Relaxed surfaces of Sr3Au4Ga4 (Immm)

Miller indices refer to the conventional cell with roughly a = 4.2 Å, b = 4.6 Å, c = 27.6 Å. A slab's termination, or an adsorbate's site, needn't be the most stable one. Unless it was free, the lattice is the bulk crystal's, which may come from another functional.

A (114) slab (16 Au, 16 Ga and 12 Sr atoms), relaxed in r2SCAN with the first 22 atoms held:
44
Lattice="6.2827 0 0 2.9612 14.6281 0 0 0 25.5216" pbc="T T F"
Au 1.796 3.881 10.536
Au 6.463 7.955 10.734
Sr 4.937 5.002 11.068
Ga 4.847 12.277 11.05
Ga 3.412 1.931 11.347
Ga 6.553 1.912 11.338
Sr 3.322 9.236 11.343
Ga 1.796 6.194 11.636
Sr 7.989 13.47 11.617
Au 6.463 10.517 11.952
Au 4.847 14.59 12.15
Au 5.027 2.533 13.372
Au 3.412 6.607 13.57
Sr 1.886 3.653 13.904
Ga 8.079 10.929 13.886
Ga 0.36 0.583 14.183
Ga 3.502 0.564 14.174
Sr 6.553 7.888 14.179
Ga 5.027 4.846 14.471
Sr 4.937 12.122 14.453
Au 3.412 9.169 14.788
Au 8.079 13.242 14.986
Au 4.944 5.062 7.976
Sr 1.782 6.33 8.247
Au 3.227 9.303 8.25
Ga 7.751 13.639 8.312
Ga 3.23 3.189 8.434
Ga 6.641 3.154 8.38
Sr 6.39 10.539 8.642
Ga 4.927 7.483 8.699
Sr 1.76 0.164 8.811
Au 3.14 11.937 9.138
Au 4.943 1.358 9.254
Au 1.97 1.137 16.268
Au 6.734 5.187 16.384
Sr 5.153 2.331 16.71
Ga 4.947 9.641 16.822
Sr 3.484 6.584 16.88
Ga 6.644 13.935 17.088
Ga 3.234 13.969 17.142
Ga 2.124 3.485 17.21
Au 6.648 7.821 17.271
Sr 8.092 10.794 17.274
Au 4.93 12.062 17.545

A (103) slab (12 Au, 12 Ga and 9 Sr atoms), relaxed in r2SCAN:
33
Lattice="4.5058 0 0 -2.2529 14.7538 0 0 0 27.5732" pbc="T T F"
Sr 2.253 1.688 7.873
Ga 0 4.065 8.768
Au 0 13.114 8.841
Ga 2.253 14.153 8.904
Au 2.253 5.121 9.57
Sr 2.253 10.87 10.017
Au 0 1.681 10.109
Ga 2.253 7.47 10.594
Ga 2.253 2.866 10.865
Au 0 8.594 11.156
Sr 0 14.349 11.708
Sr 0 5.378 11.986
Au 0 11.147 12.459
Ga 0 2.005 12.725
Ga 2.253 12.192 13.104
Au 2.253 3.281 13.42
Sr 2.253 8.907 13.787
Au 2.253 14.532 14.153
Ga 2.253 5.622 14.47
Ga 2.253 1.054 14.849
Au 0 6.667 15.114
Sr 0 12.435 15.587
Sr 0 3.465 15.865
Au 0 9.22 16.417
Ga 0 0.194 16.708
Ga 2.253 10.343 16.979
Au 2.253 1.379 17.464
Sr 2.253 6.944 17.556
Au 2.253 12.692 18.003
Ga 2.253 3.66 18.669
Au 0 4.7 18.733
Ga 0 13.749 18.805
Sr 0 1.372 19.701

A (107) slab (16 Au, 16 Ga and 12 Sr atoms), relaxed in r2SCAN with the first 22 atoms held:
44
Lattice="4.5058 0 0 -2.2529 20.2331 0 0 0 25.3904" pbc="T T F"
Ga 0 1.004 10.559
Ga 2.253 6.915 10.71
Au 0 12.869 10.911
Au 2.253 18.643 10.902
Sr 0 4.395 11.139
Sr 2.253 10.285 11.266
Sr 0 16.175 11.392
Au 2.253 1.927 11.629
Au 0 7.7 11.621
Ga 2.253 13.654 11.821
Ga 0 19.565 11.973
Ga 2.253 17.921 13.418
Ga 2.253 3.599 13.569
Au 0 9.553 13.769
Au 2.253 15.326 13.761
Sr 0 1.078 13.998
Sr 2.253 6.968 14.125
Sr 0 12.859 14.251
Au 0 4.384 14.48
Au 0 18.844 14.488
Ga 2.253 10.338 14.68
Ga 0 16.249 14.831
Ga 0 4.404 7.683
Ga 2.253 10.181 7.998
Au 0 1.847 8.182
Sr 0 7.695 8.275
Au 0 16.085 8.301
Sr 2.253 13.585 8.495
Sr 0 19.566 8.532
Au 2.253 5.292 8.72
Au 0 11.033 8.752
Ga 2.253 16.97 8.934
Ga 2.253 2.708 8.974
Ga 2.253 14.545 16.416
Ga 2.253 0.283 16.456
Au 0 6.22 16.639
Au 2.253 11.961 16.671
Sr 2.253 3.668 16.895
Sr 2.253 17.92 16.859
Au 0 1.168 17.089
Sr 0 9.558 17.115
Au 0 15.406 17.208
Ga 2.253 7.072 17.392
Ga 0 12.849 17.707

A (105) slab (16 Au, 16 Ga and 12 Sr atoms), relaxed in r2SCAN with the first 14 atoms held:
44
Lattice="4.5058 0 0 -2.2529 17.1568 0 0 0 28.8932" pbc="T T F"
Au 0 3.494 12.709
Sr 0 0.154 12.785
Ga 2.253 13.871 12.778
Au 2.253 11.37 13.549
Au 0 14.959 13.679
Sr 0 9.019 14.443
Au 0 5.679 14.519
Ga 0 12.459 14.45
Sr 2.253 3.19 15.3
Ga 2.253 6.605 15.286
Ga 0 16.932 15.313
Au 0 0.701 16.08
Ga 2.253 11.078 16.149
Sr 2.253 14.518 16.156
Sr 0 14.708 7.928
Au 0 11.208 8.077
Ga 2.253 12.208 8.454
Sr 2.253 8.737 8.718
Ga 2.253 5.26 8.802
Ga 2.253 16.706 9.325
Sr 0 2.864 9.395
Au 0 6.253 9.372
Au 2.253 0.549 10.238
Au 2.253 14.162 10.151
Au 0 8.465 11.146
Sr 0 11.775 11.135
Ga 0 15.23 11.108
Ga 2.253 2.592 11.839
Sr 2.253 5.99 11.999
Ga 2.253 9.362 11.984
Au 2.253 8.563 16.959
Au 0 12.209 17.105
Ga 0 9.683 17.733
Sr 0 6.178 17.756
Au 0 2.866 17.898
Sr 2.253 0.411 18.567
Ga 2.253 3.757 18.731
Ga 0 14.17 18.762
Au 2.253 15.147 19.197
Sr 2.253 11.701 19.565
Ga 2.253 8.348 19.657
Au 2.253 5.827 20.153
Au 0 9.313 20.26
Ga 0 6.763 21.094
